Relaxed surfaces of BaCa2Pd (Cmcm)

Miller indices refer to the conventional cell with roughly a = 4.4 Å, b = 13.4 Å, c = 9.8 Å. A slab's termination, or an adsorbate's site, needn't be the most stable one. Unless it was free, the lattice is the bulk crystal's, which may come from another functional.

A (010) slab (4 Ba, 8 Ca and 4 Pd atoms), relaxed in r2SCAN:
16
Lattice="4.2527 0 0 0 9.931 0 0 0 27.4449" pbc="T T F"
Ba 0 7.448 7.892
Ca 2.126 0.756 9.03
Ca 2.126 4.209 9.03
Pd 2.126 7.448 10.187
Pd 0 2.483 10.335
Ca 0 5.664 11.514
Ca 0 9.233 11.514
Ba 2.126 2.483 12.754
Ba 2.126 7.448 14.691
Ca 0 0.698 15.931
Ca 0 4.267 15.931
Pd 0 7.448 17.11
Pd 2.126 2.483 17.258
Ca 2.126 5.722 18.415
Ca 2.126 9.175 18.415
Ba 0 2.483 19.553

A (010) slab with H added as an adsorbate (8 Ba, 16 Ca, 1 H and 8 Pd atoms), relaxed in r2SCAN with the first 16 atoms held:
33
Lattice="8.5055 0 0 0 9.931 0 0 0 27.4449" pbc="T T F"
Ba 0 7.448 6.642
Ba 4.253 7.448 6.642
Ca 2.126 0.756 7.78
Ca 6.379 0.756 7.78
Ca 2.126 4.209 7.78
Ca 6.379 4.209 7.78
Pd 2.126 7.448 8.937
Pd 6.379 7.448 8.937
Pd 0 2.483 9.085
Pd 4.253 2.483 9.085
Ca 0 5.664 10.264
Ca 4.253 5.664 10.264
Ca 0 9.233 10.264
Ca 4.253 9.233 10.264
Ba 2.126 2.483 11.504
Ba 6.379 2.483 11.504
Ba 6.379 7.465 13.429
Ba 2.127 7.437 13.478
Ca 4.317 4.28 14.627
Ca 8.442 4.28 14.627
Ca 0.048 0.694 14.654
Ca 4.206 0.694 14.654
Pd 2.127 2.646 15.785
Pd 4.262 7.437 15.866
Pd 8.497 7.437 15.866
Pd 6.379 2.38 15.95
Ca 2.127 5.668 17.063
Ca 6.379 9.184 17.067
Ca 6.38 5.708 17.193
Ca 2.127 9.164 17.318
Ba 0.135 2.353 18.263
Ba 4.118 2.353 18.264
H 2.127 0.772 18.975

A (010) slab with H added as an adsorbate (8 Ba, 16 Ca, 1 H and 8 Pd atoms), relaxed in r2SCAN with the first 16 atoms held:
33
Lattice="8.5055 0 0 0 9.931 0 0 0 27.4449" pbc="T T F"
Ba 0 7.448 6.642
Ba 4.253 7.448 6.642
Ca 2.126 0.756 7.78
Ca 6.379 0.756 7.78
Ca 2.126 4.209 7.78
Ca 6.379 4.209 7.78
Pd 2.126 7.448 8.937
Pd 6.379 7.448 8.937
Pd 0 2.483 9.085
Pd 4.253 2.483 9.085
Ca 0 5.664 10.264
Ca 4.253 5.664 10.264
Ca 0 9.233 10.264
Ca 4.253 9.233 10.264
Ba 2.126 2.483 11.504
Ba 6.379 2.483 11.504
Ba 2.119 7.406 13.411
Ba 6.386 7.406 13.411
Ca 0 0.632 14.542
Ca 4.253 0.642 14.587
Ca 0 4.246 14.72
Ca 4.253 4.206 14.78
Pd 0 7.369 15.831
Pd 4.253 7.738 15.753
Pd 2.072 2.262 15.892
Pd 6.434 2.262 15.892
H 4.253 4.711 17.005
Ca 2.07 9.23 17.074
Ca 6.435 9.23 17.074
Ca 2.277 5.777 17.15
Ca 6.228 5.777 17.15
Ba 4.253 2.545 18.193
Ba 0 2.557 18.238

A (010) slab with H added as an adsorbate (8 Ba, 16 Ca, 1 H and 8 Pd atoms), relaxed in r2SCAN with the first 16 atoms held:
33
Lattice="8.5055 0 0 0 9.931 0 0 0 27.4449" pbc="T T F"
Ba 0 7.448 6.642
Ba 4.253 7.448 6.642
Ca 2.126 0.756 7.78
Ca 6.379 0.756 7.78
Ca 2.126 4.209 7.78
Ca 6.379 4.209 7.78
Pd 2.126 7.448 8.937
Pd 6.379 7.448 8.937
Pd 0 2.483 9.085
Pd 4.253 2.483 9.085
Ca 0 5.664 10.264
Ca 4.253 5.664 10.264
Ca 0 9.233 10.264
Ca 4.253 9.233 10.264
Ba 2.126 2.483 11.504
Ba 6.379 2.483 11.504
Ba 2.139 7.423 13.444
Ba 6.366 7.423 13.444
Ca 0 0.678 14.617
Ca 4.253 0.722 14.583
Ca 0 4.237 14.593
Ca 4.253 4.323 14.806
Pd 0 7.584 15.747
Pd 2.111 2.433 15.936
Pd 6.394 2.433 15.936
Pd 4.253 7.339 15.93
Ca 2.174 9.184 17.066
Ca 6.331 9.184 17.066
Ca 1.901 5.714 17.275
Ca 6.605 5.714 17.275
Ba 4.253 2.48 18.226
Ba 0 2.483 18.251
H 0 5.04 18.418

A (010) slab with H added as an adsorbate (8 Ba, 16 Ca, 1 H and 8 Pd atoms), relaxed in r2SCAN with the first 16 atoms held:
33
Lattice="8.5055 0 0 0 9.931 0 0 0 27.4449" pbc="T T F"
Ba 0 7.448 6.642
Ba 4.253 7.448 6.642
Ca 2.126 0.756 7.78
Ca 6.379 0.756 7.78
Ca 2.126 4.209 7.78
Ca 6.379 4.209 7.78
Pd 2.126 7.448 8.937
Pd 6.379 7.448 8.937
Pd 0 2.483 9.085
Pd 4.253 2.483 9.085
Ca 0 5.664 10.264
Ca 4.253 5.664 10.264
Ca 0 9.233 10.264
Ca 4.253 9.233 10.264
Ba 2.126 2.483 11.504
Ba 6.379 2.483 11.504
Ba 2.119 7.445 13.415
Ba 6.386 7.445 13.415
Ca 0 0.697 14.688
Ca 4.253 0.686 14.735
Ca 0 4.281 14.702
Ca 4.253 4.277 14.738
Pd 4.253 7.445 15.891
Pd 2.114 2.475 16.037
Pd 6.392 2.475 16.037
Pd 0 7.433 16.049
Ca 2.101 5.753 17.222
Ca 6.405 5.753 17.222
Ca 2.089 9.149 17.212
Ca 6.416 9.149 17.212
H 0 7.498 17.807
Ba 0 2.487 18.322
Ba 4.253 2.479 18.323

A (010) slab with S added as an adsorbate (8 Ba, 16 Ca, 8 Pd and 1 S atoms), relaxed in r2SCAN with the first 16 atoms held:
33
Lattice="8.5055 0 0 0 9.931 0 0 0 27.4449" pbc="T T F"
Ba 0 7.448 6.642
Ba 4.253 7.448 6.642
Ca 2.126 0.756 7.78
Ca 6.379 0.756 7.78
Ca 2.126 4.209 7.78
Ca 6.379 4.209 7.78
Pd 2.126 7.448 8.937
Pd 6.379 7.448 8.937
Pd 0 2.483 9.085
Pd 4.253 2.483 9.085
Ca 0 5.664 10.264
Ca 4.253 5.664 10.264
Ca 0 9.233 10.264
Ca 4.253 9.233 10.264
Ba 2.126 2.483 11.504
Ba 6.379 2.483 11.504
Ba 2.126 7.355 13.441
Ba 6.379 7.355 13.441
Ca 4.253 0.662 14.503
Ca 0 0.612 14.577
Ca 0 4.16 14.701
Ca 4.253 4.259 14.83
Pd 0 7.56 15.732
Pd 2.144 2.282 15.899
Pd 6.362 2.282 15.899
Pd 4.253 7.3 15.88
Ca 2.236 9.163 16.988
Ca 6.269 9.163 16.988
Ca 1.914 5.719 17.358
Ca 6.591 5.719 17.358
Ba 4.253 2.505 18.228
Ba 0 2.265 18.331
S 0 5.058 19.093

A (010) slab with S added as an adsorbate (8 Ba, 16 Ca, 8 Pd and 1 S atoms), relaxed in r2SCAN with the first 16 atoms held:
33
Lattice="8.5055 0 0 0 9.931 0 0 0 27.4449" pbc="T T F"
Ba 0 7.448 6.642
Ba 4.253 7.448 6.642
Ca 2.126 0.756 7.78
Ca 6.379 0.756 7.78
Ca 2.126 4.209 7.78
Ca 6.379 4.209 7.78
Pd 2.126 7.448 8.937
Pd 6.379 7.448 8.937
Pd 0 2.483 9.085
Pd 4.253 2.483 9.085
Ca 0 5.664 10.264
Ca 4.253 5.664 10.264
Ca 0 9.233 10.264
Ca 4.253 9.233 10.264
Ba 2.126 2.483 11.504
Ba 6.379 2.483 11.504
Ba 2.104 7.369 13.396
Ba 6.402 7.369 13.396
Ca 4.253 0.633 14.568
Ca 0 0.641 14.731
Ca 4.253 4.231 14.744
Ca 0 4.278 14.907
Pd 4.253 7.38 15.616
Pd 0 7.38 15.95
Pd 2.174 2.292 16.031
Pd 6.331 2.292 16.031
Ca 2.231 9.127 17.173
Ca 6.275 9.127 17.173
Ca 2.312 5.868 17.378
Ca 6.194 5.868 17.378
Ba 4.253 2.379 18.321
Ba 0 2.48 18.288
S 4.253 7.655 18.462

A (010) slab with S added as an adsorbate (8 Ba, 16 Ca, 8 Pd and 1 S atoms), relaxed in r2SCAN with the first 16 atoms held:
33
Lattice="8.5055 0 0 0 9.931 0 0 0 27.4449" pbc="T T F"
Ba 0 7.448 6.642
Ba 4.253 7.448 6.642
Ca 2.126 0.756 7.78
Ca 6.379 0.756 7.78
Ca 2.126 4.209 7.78
Ca 6.379 4.209 7.78
Pd 2.126 7.448 8.937
Pd 6.379 7.448 8.937
Pd 0 2.483 9.085
Pd 4.253 2.483 9.085
Ca 0 5.664 10.264
Ca 4.253 5.664 10.264
Ca 0 9.233 10.264
Ca 4.253 9.233 10.264
Ba 2.126 2.483 11.504
Ba 6.379 2.483 11.504
Ba 2.126 7.399 13.43
Ba 6.379 7.44 13.461
Ca 0.086 0.692 14.598
Ca 4.166 0.692 14.598
Ca 4.321 4.251 14.683
Ca 8.437 4.251 14.683
Pd 6.379 2.226 15.743
Pd 0.027 7.465 15.833
Pd 4.226 7.465 15.833
Pd 2.126 2.641 15.942
Ca 6.379 9.235 16.968
Ca 2.126 5.689 17.067
Ca 2.126 9.151 17.135
Ca 6.379 5.797 17.397
Ba 4.375 2.535 18.383
Ba 8.383 2.535 18.383
S 6.379 4.323 19.565

A (010) slab (4 Ba, 8 Ca and 4 Pd atoms), relaxed in r2SCAN+rVV10:
16
Lattice="4.2379 0 0 0 9.8481 0 0 0 27.3349" pbc="T T F"
Ba 0 7.386 7.872
Ca 2.119 0.747 9.005
Ca 2.119 4.177 9.005
Pd 2.119 7.386 10.166
Pd 0 2.462 10.32
Ca 0 5.606 11.49
Ca 0 9.166 11.49
Ba 2.119 2.462 12.721
Ba 2.119 7.386 14.614
Ca 0 0.682 15.845
Ca 0 4.242 15.845
Pd 0 7.386 17.014
Pd 2.119 2.462 17.169
Ca 2.119 5.671 18.33
Ca 2.119 9.101 18.33
Ba 0 2.462 19.463

A (132) slab (10 Ba, 20 Ca and 10 Pd atoms), relaxed in r2SCAN+rVV10:
40
Lattice="9.3005 0 0 -3.5074 11.6303 0 0 0 27.7148" pbc="T T F"
Ca 5.328 8.37 7.741
Ba 1.119 1.632 7.789
Ca 6.411 3.571 8.411
Pd 4.147 1.847 8.685
Ca 3.243 4.71 9.12
Ca -0.092 10.624 9.09
Ba -0.453 6.533 9.164
Pd 5.672 6.436 9.611
Ba 7.213 0.059 10.31
Pd 1.131 0.315 10.673
Ca 3.175 7.722 10.886
Ca 3.495 1.885 11.336
Ca 6.472 8.954 11.327
Ca 0.167 3.169 11.456
Pd 2.511 5.06 12.007
Ba 5.855 4.941 12.256
Ba 0.911 10.005 13.019
Pd 4.122 9.828 13.19
Ca 0.131 6.232 13.315
Ca 0.488 0.22 13.529
Ca 6.527 1.536 14.186
Ca 3.377 7.155 14.4
Pd -0.615 3.559 14.525
Ba 2.596 3.382 14.696
Ba -2.347 8.445 15.459
Pd 0.996 8.327 15.708
Ca 3.341 10.218 16.258
Ca 6.336 4.433 16.388
Ca 0.013 11.501 16.379
Ca 0.333 5.665 16.829
Pd 5.884 1.441 17.042
Ba -0.199 1.697 17.404
Pd 7.136 6.951 18.104
Ca 3.599 2.762 18.625
Ba 3.961 6.854 18.551
Ca 0.264 8.676 18.595
Pd -0.639 11.54 19.029
Ca -2.904 9.815 19.304
Ba 5.896 0.125 19.926
Ca 7.48 5.017 19.973

A (001) slab (4 Ba, 8 Ca and 4 Pd atoms), relaxed in r2SCAN+rVV10:
16
Lattice="4.2379 0 0 2.1189 6.789 0 0 0 34.1067" pbc="T T F"
Ca 4.238 4.284 7.98
Ba 4.238 0.897 9.58
Pd 2.119 3.415 9.898
Ca 4.238 4.702 11.485
Ca 2.119 2.121 12.784
Pd 4.238 3.364 14.612
Ba 2.119 5.783 14.616
Ca 2.119 2.121 16.342
Ca 4.238 4.668 17.765
Ba 4.238 1.006 19.491
Pd 2.119 3.425 19.495
Ca 4.238 4.668 21.323
Ca 2.119 2.087 22.621
Pd 4.238 3.374 24.208
Ba 2.119 5.892 24.526
Ca 2.119 2.505 26.126

A (113) slab (10 Ba, 20 Ca and 10 Pd atoms), relaxed in r2SCAN+rVV10:
40
Lattice="7.112 0 0 -3.324 15.6293 0 0 0 27.6542" pbc="T T F"
Ba 4.293 1.345 7.471
Ca -2.94 14.174 8.273
Ca 0.811 3.255 8.462
Ca 4.251 5.437 8.944
Ca -1.464 10.706 9.038
Pd 1.949 0.809 9.22
Pd 3.984 8.421 9.229
Ba 0.936 7.41 9.298
Ba 0.312 14.12 10.452
Ca 2.614 10.632 10.79
Pd -2.711 13.012 10.942
Ca -0.018 0.456 11.216
Ca 3.138 2.456 11.359
Pd 2.572 5.507 11.423
Ca 4.552 7.675 11.789
Ba -0.288 4.334 12.056
Ba -0.98 11.105 12.9
Ca 1.385 7.689 13.41
Ca 2.65 12.943 13.56
Pd 3.25 10.048 13.771
Pd 1.337 2.286 13.883
Ca -1.388 15.019 14.094
Ca 3.201 4.644 14.245
Ba 5.566 1.229 14.754
Ba 4.874 7.999 15.598
Ca 0.035 4.658 15.865
Pd 2.014 6.826 16.231
Ca 1.449 9.878 16.295
Ca -2.507 11.878 16.438
Pd -3.138 14.951 16.713
Ca 1.973 1.701 16.865
Ba 0.951 13.842 17.202
Pd 0.603 3.913 18.425
Ba 3.65 4.924 18.356
Pd 2.638 11.524 18.435
Ca 6.051 1.627 18.616
Ca 0.335 6.896 18.71
Ca 3.776 9.078 19.192
Ca -2.909 13.789 19.381
Ba 0.294 10.988 20.183

A (041) slab (8 Ba, 16 Ca and 8 Pd atoms), relaxed in r2SCAN+rVV10 with the first 10 atoms held:
32
Lattice="4.2379 0 0 2.1189 20.8334 0 0 0 28.3104" pbc="T T F"
Ca 2.119 18.36 11.935
Ca 4.238 6.898 13.167
Pd 4.238 10.316 13.395
Ca 2.119 12.391 13.992
Ba 4.238 15.73 13.992
Ba 2.119 0.218 14.319
Ca 4.238 3.556 14.318
Pd 2.119 5.632 14.916
Ca 2.119 9.049 15.144
Ca 2.119 18.421 16.376
Ca 2.119 2.387 7.603
Ba 2.119 19.292 7.902
Ca 4.238 6.079 8.254
Pd 4.238 3.39 9.112
Ca 4.238 16.314 9.917
Pd 4.238 19.431 10.227
Ca 4.238 0.92 10.663
Ba 2.119 4.384 11.066
Ba 2.119 9.455 11.071
Ca 4.238 12.979 11.122
Pd 2.119 15.02 11.741
Pd 4.238 0.927 16.569
Ca 2.119 2.968 17.189
Ba 4.238 6.493 17.24
Ba 4.238 11.564 17.244
Ca 2.119 15.027 17.648
Pd 4.238 17.35 18.084
Ca 4.238 20.467 18.394
Pd 2.119 12.557 19.198
Ca 2.119 9.868 20.057
Ba 2.119 17.489 20.409
Ca 4.238 13.56 20.707

A (061) slab (10 Ba, 20 Ca and 10 Pd atoms), relaxed in r2SCAN+rVV10 with the first 20 atoms held:
40
Lattice="4.2379 0 0 2.1189 30.3142 0 0 0 30.3502" pbc="T T F"
Pd 4.238 19.087 12.461
Ca 4.238 12.268 12.664
Ca 2.119 21.087 13.275
Pd 2.119 14.268 13.478
Ba 4.238 24.407 13.628
Ca 4.238 6.115 14.078
Ca 2.119 17.642 14.067
Ba 4.238 29.664 14.517
Pd 4.238 9.489 14.667
Ca 4.238 2.67 14.87
Ca 2.119 11.489 15.48
Pd 2.119 4.67 15.683
Ba 4.238 14.809 15.834
Ca 2.119 8.044 16.272
Ca 2.119 26.831 16.284
Ba 4.238 20.066 16.722
Pd 2.119 30.205 16.872
Ca 2.119 23.386 17.075
Ca 2.119 1.891 17.686
Pd 4.238 25.386 17.889
Ba 2.119 28.798 8.286
Ca 4.238 25.573 9.721
Ba 2.119 18.65 10.174
Ca 4.238 22.098 10.447
Pd 4.238 28.806 10.621
Ca 4.238 0.661 11.275
Pd 2.119 24.042 11.304
Ca 4.238 15.68 11.898
Ca 2.119 27.325 12.009
Ba 2.119 8.972 12.372
Ba 4.238 5.187 17.978
Ca 2.119 17.149 18.341
Ca 4.238 28.793 18.452
Pd 2.119 20.431 19.047
Ca 2.119 13.499 19.075
Pd 4.238 15.668 19.73
Ca 4.238 22.375 19.903
Ba 2.119 25.823 20.176
Ca 4.238 18.901 20.629
Ba 2.119 15.676 22.065

A (021) slab (6 Ba, 12 Ca and 6 Pd atoms), relaxed in r2SCAN+rVV10:
24
Lattice="4.2379 0 0 2.1189 11.9614 0 0 0 31.2409" pbc="T T F"
Ca 2.119 10.283 7.716
Ca 4.238 6.527 8.018
Pd 2.119 7.899 9.229
Ba 2.119 2.491 9.314
Ba 4.238 9.354 10.898
Ca 2.119 5.799 11.235
Pd 4.238 3.519 11.537
Ca 4.238 0.548 12.172
Ca 2.119 3.029 13.521
Ca 2.119 9.535 14.226
Pd 4.238 11.622 14.185
Ba 4.238 6.267 14.986
Ba 4.238 1.037 16.255
Ca 4.238 9.731 17.015
Pd 2.119 7.645 17.056
Ca 2.119 4.276 17.72
Ca 4.238 6.757 19.068
Pd 4.238 3.786 19.704
Ca 2.119 1.506 20.006
Ba 2.119 9.913 20.343
Ba 2.119 4.814 21.927
Pd 4.238 11.367 22.012
Ca 4.238 0.778 23.223
Ca 4.238 8.983 23.525

A (130) slab (8 Ba, 16 Ca and 8 Pd atoms), relaxed in r2SCAN+rVV10:
32
Lattice="9.3005 0 0 0 9.8481 0 0 0 26.6875" pbc="T T F"
Ba 5.723 7.386 7.899
Pd 2.65 7.386 8.407
Ca 0.218 5.64 8.636
Ca 0.218 9.132 8.636
Ca 3.405 0.597 8.952
Ca 3.405 4.327 8.952
Ba 7.329 2.462 9.322
Pd 1.248 2.462 9.689
Pd 8.855 7.386 10.963
Ba 2.835 7.386 11.308
Ca 6.529 5.611 11.663
Ca 6.529 9.161 11.663
Ca 0.53 0.668 11.908
Ca 0.53 4.256 11.908
Ba 4.291 2.462 12.443
Pd 7.492 2.462 12.585
Pd 5.926 7.386 14.103
Ba 9.127 7.386 14.244
Ca 3.588 5.592 14.779
Ca 3.588 9.18 14.779
Ca 6.89 0.687 15.025
Ca 6.89 4.237 15.025
Ba 1.283 2.462 15.38
Pd 4.563 2.462 15.725
Pd 2.87 7.386 16.999
Ba 6.09 7.386 17.366
Ca 0.713 5.521 17.736
Ca 0.713 9.251 17.736
Ca 3.9 0.716 18.052
Ca 3.9 4.208 18.052
Pd 1.468 2.462 18.281
Ba 7.696 2.462 18.789

A (041) slab (8 Ba, 16 Ca and 8 Pd atoms), relaxed in r2SCAN+rVV10:
32
Lattice="4.2379 0 0 2.1189 20.8334 0 0 0 31.5191" pbc="T T F"
Ba 2.119 19.502 8.307
Ca 4.238 16.509 10.127
Pd 4.238 19.746 10.632
Ba 2.119 9.661 10.957
Ca 4.238 1.139 11.051
Ca 4.238 13.14 11.085
Pd 2.119 15.153 11.869
Ca 2.119 18.464 12.193
Ca 4.238 6.693 12.94
Pd 4.238 10.468 13.108
Ca 2.119 12.48 13.869
Ba 4.238 15.832 14.196
Ca 4.238 3.517 14.309
Ba 2.119 0.135 14.465
Pd 2.119 5.645 14.83
Ca 2.119 9.003 14.796
Pd 4.238 0.992 16.689
Ca 2.119 18.468 16.723
Ba 4.238 6.502 17.054
Ca 2.119 3.12 17.21
Ba 4.238 11.638 17.323
Ca 2.119 14.99 17.65
Pd 4.238 17.002 18.411
Ca 4.238 20.777 18.579
Ca 2.119 9.006 19.326
Pd 2.119 12.318 19.651
Ca 4.238 14.33 20.434
Ca 2.119 5.498 20.469
Ba 2.119 17.809 20.562
Pd 4.238 7.724 20.887
Ca 4.238 10.962 21.392
Ba 2.119 7.969 23.212

A (152) slab (12 Ba, 24 Ca and 12 Pd atoms), relaxed in r2SCAN+rVV10:
48
Lattice="12.1476 0 0 5.6422 11.2474 0 0 0 28.7563" pbc="T T F"
Ba 6.679 9.793 7.866
Ca 10.137 2.339 8.072
Ca 8.631 6.55 9.251
Pd 5.64 7.289 9.291
Ca 5.863 4.469 9.373
Ba 2.017 2.212 9.909
Ca 15.768 9.404 9.913
Pd 8.803 3.592 10.08
Ba 7.021 0.899 10.374
Ca 11.393 5.022 10.707
Pd 6.266 10.748 10.838
Ca 9.282 9.961 11.096
Ca 10.73 1.664 11.706
Ca 6.502 7.979 11.778
Ba 2.966 5.87 11.974
Pd 9.716 7.091 12.003
Ca 12.219 8.642 12.529
Pd 13.218 3.324 12.8
Ba 7.994 4.481 12.863
Ca 4.436 2.438 13.16
Ca 1.548 0.401 13.462
Pd 10.448 10.789 13.765
Ba 15.719 9.506 13.97
Ca 11.63 5.548 14.182
Ca 7.294 0.926 14.575
Ba 8.847 8.216 14.787
Pd 14.118 6.933 14.991
Ca 5.229 6.074 15.295
Ca 2.341 4.036 15.596
Ba 10.931 1.993 15.893
Pd 5.707 3.151 15.957
Ca 12.348 9.08 16.228
Ba 3.811 0.605 16.782
Pd 14.85 10.631 16.753
Ca 5.918 9.743 16.978
Ca 8.195 4.81 17.051
Ca 15.285 7.761 17.661
Pd 6.153 6.974 17.918
Ca 7.531 1.452 18.049
Ba 11.904 5.575 18.383
Pd 10.121 2.883 18.677
Ba 4.76 4.263 18.848
Ca 8.799 8.318 18.843
Ca 13.061 2.006 19.384
Pd 6.779 10.433 19.465
Ca 15.936 11.172 19.506
Ca 8.788 4.135 20.684
Ba 5.74 7.929 20.89

A (100) slab (10 Ba, 20 Ca and 10 Pd atoms), relaxed in r2SCAN+rVV10 with the first 8 atoms held:
40
Lattice="9.8481 0 0 0 13.5779 0 0 0 24.2758" pbc="T T F"
Ba 7.386 1.022 12.138
Pd 2.462 3.35 12.138
Ca 5.619 4.68 12.138
Ca 9.153 4.68 12.138
Ca 0.695 8.898 12.138
Ca 4.229 8.898 12.138
Pd 7.386 10.228 12.138
Ba 2.462 12.556 12.138
Ba 7.386 0.374 7.646
Ba 2.462 13.203 7.646
Ca 5.428 4.27 7.805
Ca 9.344 4.27 7.805
Ca 0.504 9.308 7.805
Ca 4.42 9.308 7.805
Pd 2.462 3.045 8.251
Pd 7.386 10.533 8.251
Pd 7.386 3.261 9.806
Pd 2.462 10.317 9.806
Ba 2.462 5.792 9.877
Ba 7.386 7.786 9.877
Ca 0.636 2.026 10.189
Ca 4.288 2.026 10.189
Ca 5.56 11.552 10.189
Ca 9.212 11.552 10.189
Ca 0.636 2.026 14.087
Ca 4.288 2.026 14.087
Ca 5.56 11.552 14.087
Ca 9.212 11.552 14.087
Ba 2.462 5.792 14.399
Ba 7.386 7.786 14.399
Pd 7.386 3.261 14.47
Pd 2.462 10.317 14.47
Pd 2.462 3.045 16.025
Pd 7.386 10.533 16.025
Ca 5.428 4.27 16.471
Ca 9.344 4.27 16.471
Ca 0.504 9.308 16.471
Ca 4.42 9.308 16.471
Ba 7.386 0.374 16.63
Ba 2.462 13.203 16.63

A (131) slab (8 Ba, 16 Ca and 8 Pd atoms), relaxed in r2SCAN+rVV10:
32
Lattice="9.3005 0 0 2.8966 10.3225 0 0 0 26.9884" pbc="T T F"
Ca 2.755 0.001 7.771
Ba 7.585 1.1 8.808
Ba 5.909 6.337 9.1
Ca 3.649 3.288 9.191
Ca 9.682 4.397 9.358
Pd 2.758 6.254 9.464
Pd 1.451 1.479 9.665
Ca 9.553 7.771 10.273
Ca 3.519 9.055 10.744
Ba 4.274 0.26 11.653
Pd 7.525 0.182 11.942
Ca 6.56 3.529 12.089
Pd 8.868 5.461 12.053
Ca 9.775 2.197 12.187
Ba 2.839 5.442 12.308
Ca 6.533 6.896 13.194
Ca 9.782 8.186 13.794
Ba 4.176 9.641 14.681
Ca 3.644 2.563 14.801
Ca 6.858 1.231 14.899
Pd 7.447 9.621 14.935
Pd 5.893 4.579 15.046
Ba 9.144 4.5 15.335
Ca 3.495 6.028 16.244
Ca 6.762 7.312 16.716
Pd 2.667 3.281 17.323
Pd 4.257 8.828 17.525
Ca 3.737 0.363 17.631
Ca 0.469 1.472 17.797
Ba 10.406 8.746 17.888
Ba 5.834 3.66 18.18
Ca 1.363 4.76 19.217
